Relaxed structures: Pm-3m Ca3PN(110) on P42/mnm SnO2(110)

2 cells of Ca3PN(110) on 3 of SnO2(110), with [1-10] along [1-10]; the film is strained by +2.3% and +1.2% in the plane and −0.7% along its normal. The learned potential PET-MAD placed the film on the substrate, for up to three pairs of terminations. DFT then relaxed up to 6 Å on each side of the interface, with the rest of the substrate held and the rest of the film rigid, and the same atoms of each slab alone.

The interface (42 Ca, 14 N, 72 O, 14 P and 36 Sn atoms), relaxed in r2SCAN+rVV10:
178
Lattice="0 6.7203 0 -9.6145 0 0 0 0 56" pbc="T T F"
O -6.411 0 6.536
O -3.206 0 6.536
O -0.001 0 6.536
O -8.012 2.111 7.71
O -4.807 2.111 7.71
O -1.602 2.111 7.71
O -8.013 4.6 7.707
O -4.808 4.6 7.707
O -1.603 4.6 7.707
Sn -8.012 6.716 7.702
Sn -4.808 6.716 7.702
Sn -1.603 6.716 7.702
Sn -6.411 3.356 7.972
Sn -3.206 3.356 7.972
Sn -0.001 3.356 7.972
O -9.613 6.716 9.149
O -6.408 6.716 9.149
O -3.203 6.716 9.149
O -6.41 3.359 9.965
O -3.205 3.359 9.965
O -0.001 3.359 9.965
O -8.012 1.313 11.242
O -4.807 1.313 11.242
O -1.602 1.313 11.242
O -8.012 5.403 11.244
O -4.807 5.403 11.244
O -1.603 5.403 11.244
Sn -6.41 6.718 11.196
Sn -3.205 6.718 11.196
Sn 0 6.718 11.196
Sn -8.012 3.358 11.285
Sn -4.808 3.358 11.285
Sn -1.603 3.358 11.285
O -6.41 3.36 12.542
O -3.205 3.36 12.542
O 0 3.36 12.542
O -6.41 0 13.29
O -3.205 0 13.29
O 0 0 13.29
Sn -8.012 0 14.596
Sn -4.807 0 14.596
Sn -1.602 0 14.596
O -8.012 2.054 14.596
O -4.807 2.054 14.596
O -1.602 2.054 14.596
Sn -6.41 3.36 14.596
Sn -3.205 3.36 14.596
Sn 0 3.36 14.596
O -8.012 4.666 14.596
O -4.807 4.666 14.596
O -1.602 4.666 14.596
O -6.41 0 15.902
O -3.205 0 15.902
O 0 0 15.902
O -6.41 3.36 16.65
O -3.205 3.36 16.65
O 0 3.36 16.65
Sn -6.41 0 17.956
Sn -3.205 0 17.956
Sn 0 0 17.956
O -8.012 1.306 17.956
O -4.807 1.306 17.956
O -1.602 1.306 17.956
Sn -8.012 3.36 17.956
Sn -4.807 3.36 17.956
Sn -1.602 3.36 17.956
O -8.012 5.414 17.956
O -4.807 5.414 17.956
O -1.602 5.414 17.956
O -6.41 3.36 19.262
O -3.205 3.36 19.262
O 0 3.36 19.262
O -6.41 0 20.01
O -3.205 0 20.01
O 0 0 20.01
Sn -8.012 0.003 21.235
Sn -4.75 0.004 21.35
Sn -1.66 0.004 21.35
O -4.804 2.062 21.346
O -1.606 2.062 21.346
Sn -6.4 3.365 21.302
Sn -3.205 3.374 21.342
Sn -0.01 3.365 21.302
O -4.811 4.669 21.315
O -1.599 4.669 21.315
O -8.012 2.059 21.372
O -8.012 4.669 21.36
O -9.608 0.001 22.59
O -6.416 0.001 22.59
O -3.205 6.697 22.689
O -6.361 3.4 23.372
O -3.205 3.434 23.436
O -0.048 3.4 23.372
Sn -6.394 0.087 24.55
Sn -0.015 0.087 24.55
Sn -8.012 3.45 24.602
O -8.012 1.349 24.807
Sn -4.803 3.366 24.767
Sn -1.606 3.366 24.767
O -8.012 5.529 24.81
O -4.806 1.31 24.908
O -1.603 1.31 24.907
O -4.902 5.471 25.12
O -1.507 5.471 25.12
Sn -3.204 0.063 25.527
O -9.501 3.39 25.989
O -6.522 3.39 25.989
O -3.204 3.402 26.084
Ca -5.771 4.972 27.422
Ca -0.637 4.972 27.422
Ca -8.01 2.572 27.829
P -3.204 6.56 28.084
Ca -3.204 3.03 28.365
N -5.608 3.159 28.783
N -0.802 3.16 28.783
P -8.011 6.378 28.76
Ca -5.587 1.073 29.745
Ca -0.821 1.073 29.745
Ca -5.919 4.371 30.614
Ca -0.49 4.371 30.614
N -5.591 6.541 31.828
N -0.818 6.541 31.828
Ca -8.012 0.076 31.882
Ca -3.204 6.493 31.994
P -3.205 3.302 32.151
P -8.012 3.185 32.296
Ca -5.608 1.573 33.578
Ca -0.801 1.573 33.578
Ca -5.608 4.933 33.578
Ca -0.801 4.933 33.578
Ca -8.012 3.253 35.227
N -5.608 3.253 35.227
Ca -3.204 3.253 35.227
N -0.801 3.253 35.227
P -8.012 6.613 35.227
P -3.204 6.613 35.227
Ca -5.608 1.573 36.877
Ca -0.801 1.573 36.877
Ca -5.608 4.933 36.877
Ca -0.801 4.933 36.877
P -8.012 3.253 38.526
P -3.204 3.253 38.526
Ca -8.012 6.613 38.526
N -5.608 6.613 38.526
Ca -3.204 6.613 38.526
N -0.801 6.613 38.526
Ca -5.608 1.573 40.175
Ca -0.801 1.573 40.175
Ca -5.608 4.933 40.175
Ca -0.801 4.933 40.175
Ca -8.012 3.253 41.825
N -5.608 3.253 41.825
Ca -3.204 3.253 41.825
N -0.801 3.253 41.825
P -8.012 6.613 41.825
P -3.204 6.613 41.825
Ca -5.608 1.573 43.474
Ca -0.801 1.573 43.474
Ca -5.608 4.933 43.474
Ca -0.801 4.933 43.474
P -8.017 3.204 45.01
P -3.209 3.204 45.01
N -5.611 6.575 45.135
N -0.803 6.575 45.135
Ca -8.012 6.65 45.111
Ca -3.205 6.65 45.111
Ca -5.61 4.559 46.425
Ca -0.803 4.559 46.425
Ca -5.611 1.17 47.126
Ca -0.804 1.17 47.126
P -8.021 6.32 48.197
P -3.213 6.32 48.197
Ca -8.014 3.065 48.27
Ca -3.207 3.065 48.27
N -5.614 3.297 48.357
N -0.806 3.297 48.357
Ca -5.615 5.2 49.505
Ca -0.808 5.2 49.505

The strained slab of Pm-3m Ca3PN(110) alone (42 Ca, 14 N and 14 P atoms), relaxed in r2SCAN+rVV10:
70
Lattice="0 6.7203 0 -9.6145 0 0 0 0 35.84" pbc="T T F"
Ca -5.636 5.34 6.933
Ca -0.776 5.34 6.932
N -5.632 3.406 8.04
N -0.778 3.406 8.04
Ca -8.013 2.996 8.059
Ca -3.205 3.267 8.189
P -3.205 6.405 8.202
P -8.013 6.471 8.232
Ca -5.543 1.273 9.351
Ca -0.867 1.274 9.352
Ca -5.729 4.634 9.986
Ca -0.68 4.636 9.985
Ca -8.011 0.063 11.335
N -5.612 6.626 11.292
Ca -3.204 6.622 11.311
N -0.795 6.626 11.292
P -8.012 3.227 11.415
P -3.204 3.246 11.361
Ca -5.606 1.626 12.971
Ca -0.799 1.626 12.971
Ca -5.606 4.986 12.971
Ca -0.799 4.986 12.971
Ca -8.009 3.306 14.62
N -5.606 3.306 14.62
Ca -3.202 3.306 14.62
N -0.799 3.306 14.62
P -8.009 6.666 14.62
P -3.202 6.666 14.62
Ca -5.606 1.626 16.27
Ca -0.799 1.626 16.27
Ca -5.606 4.986 16.27
Ca -0.799 4.986 16.27
P -8.009 3.306 17.919
P -3.202 3.306 17.919
Ca -8.009 6.666 17.919
N -5.606 6.666 17.919
Ca -3.202 6.666 17.919
N -0.799 6.666 17.919
Ca -5.606 1.626 19.568
Ca -0.799 1.626 19.568
Ca -5.606 4.986 19.568
Ca -0.799 4.986 19.568
Ca -8.009 3.306 21.218
N -5.606 3.306 21.218
Ca -3.202 3.306 21.218
N -0.799 3.306 21.218
P -8.009 6.666 21.218
P -3.202 6.666 21.218
Ca -5.606 1.626 22.867
Ca -0.799 1.626 22.867
Ca -5.606 4.986 22.867
Ca -0.799 4.986 22.867
P -8.014 3.257 24.403
P -3.207 3.257 24.403
N -5.608 6.629 24.528
N -0.801 6.629 24.528
Ca -8.01 6.704 24.504
Ca -3.202 6.704 24.504
Ca -5.608 4.613 25.818
Ca -0.801 4.613 25.818
Ca -5.609 1.223 26.519
Ca -0.802 1.223 26.519
P -8.018 6.373 27.59
P -3.211 6.373 27.59
Ca -8.012 3.118 27.663
Ca -3.205 3.118 27.663
N -5.611 3.351 27.75
N -0.804 3.351 27.75
Ca -5.613 5.254 28.897
Ca -0.805 5.254 28.897
